Relaxed structures from a DFT study of these cases:
- bis(ethylcyclopentadienyl)ruthenium adsorbed on a full inhibitor layer of 1-hexyne (bound by BuCCH → C6H9* + ½ H2; 6.3 per nm²) on bare Ru(0001)
- the reaction Ru(EtCp)2 → C14H17Ru* + H* (by C-H scission; Ru(EtCp)2 = bis(ethylcyclopentadienyl)ruthenium) at a full inhibitor layer of 1-hexyne (bound by BuCCH → C6H9* + ½ H2; 6.3 per nm²) on bare Ru(0001)
- bis(ethylcyclopentadienyl)ruthenium adsorbed on a full inhibitor layer of 1-hexyne (bound by BuCCH → C6H9* + ½ H2; 6.3 per nm²), less one molecule per cell, on bare Ru(0001)
- the reaction Ru(EtCp)2 → C14H17Ru* + H* (by C-H scission; Ru(EtCp)2 = bis(ethylcyclopentadienyl)ruthenium) at a full inhibitor layer of 1-hexyne (bound by BuCCH → C6H9* + ½ H2; 6.3 per nm²), less one molecule per cell, on bare Ru(0001)

They can include metastable forms and reference structures, such as a clean host or a free molecule. Learned potentials proposed many of the starting structures, and made any amorphous part.

A slab (C68H99Ru101), relaxed in r2SCAN+rVV10 with the first 50 atoms held:
268
Lattice="13.485 0 0 -6.7425 11.6784 0 0 0 32.5" pbc="T T F"
Ru 0 1.557 6
Ru 2.697 1.557 6
Ru 5.394 1.557 6
Ru 8.091 1.557 6
Ru 10.788 1.557 6
Ru -1.349 3.893 6
Ru 1.348 3.893 6
Ru 4.045 3.893 6
Ru 6.742 3.893 6
Ru 9.439 3.893 6
Ru -2.697 6.229 6
Ru 0 6.229 6
Ru 2.697 6.229 6
Ru 5.394 6.229 6
Ru 8.091 6.229 6
Ru -4.046 8.564 6
Ru -1.349 8.564 6
Ru 1.348 8.564 6
Ru 4.045 8.564 6
Ru 6.742 8.564 6
Ru -5.394 10.9 6
Ru -2.697 10.9 6
Ru 0 10.9 6
Ru 2.697 10.9 6
Ru 5.394 10.9 6
Ru 1.348 0.779 8.126
Ru 4.045 0.779 8.126
Ru 6.742 0.779 8.126
Ru 9.439 0.779 8.126
Ru 12.136 0.779 8.126
Ru 0 3.114 8.126
Ru 2.697 3.114 8.126
Ru 5.394 3.114 8.126
Ru 8.091 3.114 8.126
Ru 10.788 3.114 8.126
Ru -1.349 5.45 8.126
Ru 1.348 5.45 8.126
Ru 4.045 5.45 8.126
Ru 6.742 5.45 8.126
Ru 9.439 5.45 8.126
Ru -2.697 7.786 8.126
Ru 0 7.786 8.126
Ru 2.697 7.786 8.126
Ru 5.394 7.786 8.126
Ru 8.091 7.786 8.126
Ru -4.046 10.121 8.126
Ru -1.349 10.121 8.126
Ru 1.348 10.121 8.126
Ru 4.045 10.121 8.126
Ru 6.742 10.121 8.126
Ru 0.009 1.565 10.226
Ru 2.705 1.569 10.248
Ru 5.402 1.558 10.233
Ru 8.082 1.552 10.218
Ru 10.787 1.56 10.226
Ru -1.34 3.895 10.217
Ru 9.437 3.902 10.208
Ru -2.686 6.227 10.208
Ru 2.707 6.219 10.24
Ru 5.394 6.22 10.228
Ru 8.078 6.226 10.212
Ru -4.041 8.572 10.219
Ru -1.335 8.555 10.217
Ru 1.343 8.557 10.226
Ru 4.041 8.577 10.206
Ru -5.401 10.898 10.217
Ru -2.696 10.901 10.226
Ru 2.703 10.906 10.215
Ru 5.402 10.894 10.214
Ru 1.369 3.879 10.252
Ru 4.041 3.895 10.252
Ru 6.735 3.93 10.278
Ru 0.011 6.25 10.285
Ru 6.753 8.599 10.259
Ru -0.004 10.925 10.272
Ru 4.119 0.709 12.342
Ru 9.409 0.724 12.314
Ru 0.029 3.062 12.313
Ru 8.127 3.126 12.323
Ru 10.768 3.063 12.301
Ru -1.374 5.424 12.336
Ru 1.413 5.423 12.305
Ru 9.411 5.406 12.288
Ru -2.675 7.715 12.298
Ru 2.697 7.736 12.326
Ru 5.364 7.814 12.303
Ru 8.129 7.783 12.329
Ru -4.071 10.059 12.321
Ru -1.385 10.072 12.344
Ru 1.387 10.12 12.331
Ru 4.064 10.075 12.322
Ru 1.327 0.758 12.365
Ru 12.117 0.877 12.364
Ru 5.373 3.11 12.372
Ru 4.048 5.386 12.369
Ru 2.645 3.14 12.468
Ru 6.728 0.669 12.592
Ru 6.739 5.354 12.603
Ru 0 7.649 12.581
Ru 6.749 10.019 12.583
H 2.696 1.5 13.238
C -1.332 3.959 13.623
C 8.247 1.794 13.7
C 8.254 6.449 13.714
C 5.209 6.559 13.707
C -1.515 8.701 13.741
C 1.505 8.802 13.704
C 5.219 11.181 13.663
C 5.303 1.803 13.793
C -5.294 11.108 13.765
C -1.395 2.668 14.036
C 8.267 0.514 14.115
C 8.314 5.16 14.104
C -1.543 7.407 14.121
C 1.551 7.523 14.135
C 5.209 9.934 14.144
C 5.19 0.537 14.204
C 5.224 5.335 14.241
C -5.127 9.844 14.172
C 2.227 3.323 14.65
H 1.14 3.273 14.766
H 2.517 4.354 14.87
H -2.648 6.001 15.213
H -1.171 10.438 15.208
H -2.817 10.91 15.207
H 9.47 3.892 15.307
H -0.949 5.737 15.263
C -1.697 6.531 15.322
H -3.916 8.594 15.334
H 2.597 1.333 15.437
H 11.248 1.307 15.397
C 12.066 2.033 15.39
H 7.771 3.622 15.444
C 8.513 4.422 15.373
H 7.893 8.188 15.396
C -4.913 9.045 15.412
H 2.463 10.842 15.429
C -1.809 11.312 15.36
C 1.604 11.519 15.43
H -0.505 1.436 15.501
H 2.608 6.315 15.496
C 1.7 6.926 15.494
H 4.299 8.653 15.542
C 5.134 9.358 15.505
H 3.944 2.421 15.647
H 0.738 10.863 15.554
C 2.856 2.366 15.689
C 5.164 4.882 15.662
H 0.886 6.22 15.693
H 6.019 8.744 15.685
H 4.28 4.265 15.805
H 6.002 4.215 15.881
H 11.143 3.718 16.374
H 5.931 6.75 16.445
H 4.099 11.004 16.449
H 7.569 1.516 16.529
H 9.304 1.469 16.455
H 4.205 6.62 16.512
H 2.662 8.592 16.477
H 0.93 8.677 16.48
H 5.828 11.145 16.485
C 8.424 0.833 16.583
C -1.557 2.986 16.577
C 8.472 5.303 16.61
H 7.562 5.901 16.609
H 9.296 6.023 16.586
C 1.764 7.98 16.605
C 5.014 10.425 16.595
H -0.627 3.551 16.702
C 5.123 6.045 16.664
C -1.629 7.199 16.685
C -5.045 9.784 16.74
C 5.065 0.056 16.829
H -0.744 7.828 16.751
H -2.482 7.868 16.802
H 7.487 10.313 16.78
H -4.27 10.552 16.823
H 5.943 0.679 17
C 2.327 2.645 17.08
H 4.205 0.639 17.168
H 2.519 4.849 17.278
H -2.432 9.804 17.317
H -0.703 9.879 17.255
C -1.583 10.424 17.612
H 1.571 0.647 17.722
H 10.718 1.598 17.678
C 2.142 3.923 17.679
H -2.476 5.504 17.696
H -0.743 5.519 17.681
C 11.624 2.185 17.841
H 9.408 3.788 17.771
C -1.616 6.168 17.806
H 7.758 8.044 17.798
H -4.003 8.25 17.826
C 8.447 0.104 17.916
C 1.634 1.71 17.907
H 7.68 3.785 17.894
C 8.548 4.454 17.864
C -4.943 8.803 17.905
H 0.907 11.037 17.912
H 12.419 1.448 17.95
C 1.737 7.366 17.998
H 4.16 9.131 18.047
H 5.893 9.114 18.02
C 5.032 9.783 17.969
H 2.63 11.207 17.991
C 5.201 5.565 18.106
H 0.889 6.68 18.061
H 2.623 6.741 18.138
H 6.119 4.991 18.233
H 4.397 4.85 18.302
C 1.256 3.807 18.794
C 0.942 2.415 18.938
H 4.313 7.352 18.97
H 0.754 8.998 19.036
C 8.281 1.002 19.131
H 7.325 1.527 19.083
C 11.475 2.964 19.145
C 8.639 5.27 19.143
H 9.486 5.953 19.109
C 5.147 6.676 19.147
C 1.649 8.38 19.13
H 2.505 9.058 19.143
C -1.547 10.504 19.123
H 5.961 11.358 19.141
H 9.065 1.759 19.194
H 10.544 3.522 19.195
C -1.612 6.769 19.203
H 6.056 7.282 19.153
C 5.07 10.725 19.165
H 4.206 11.389 19.203
H -1.204 3.679 19.284
H 7.743 5.873 19.293
C -5.025 9.45 19.278
Ru 2.951 2.685 19.424
H 0.88 4.62 19.398
H -2.472 7.427 19.356
H -0.716 7.365 19.379
H -4.301 10.262 19.367
H 7.473 9.871 19.466
H -0.636 10.986 19.482
H -2.399 11.065 19.499
H -1.583 9.507 19.563
H 0.291 1.979 19.678
H 6.68 3.446 19.766
H 11.482 2.28 19.999
H 8.762 4.636 20.023
H -1.654 5.992 19.969
H 8.3 0.425 20.06
H 5.378 1.026 20.129
H 1.61 7.881 20.101
H -4.816 8.726 20.07
H 5.093 10.156 20.099
H 5.012 6.272 20.151
C 4.625 1.681 20.523
C 4.824 3.069 20.739
C 6.166 3.714 20.69
H 6.081 4.798 20.703
C 3.341 1.309 21.023
H 2.918 0.315 21.053
C 3.632 3.585 21.321
C 2.721 2.5 21.524
H 3.465 4.614 21.607
H 7.157 2.177 21.866
C 7.002 3.257 21.891
H 7.98 3.742 21.901
H 1.742 2.566 21.975
H 6.494 3.498 22.827
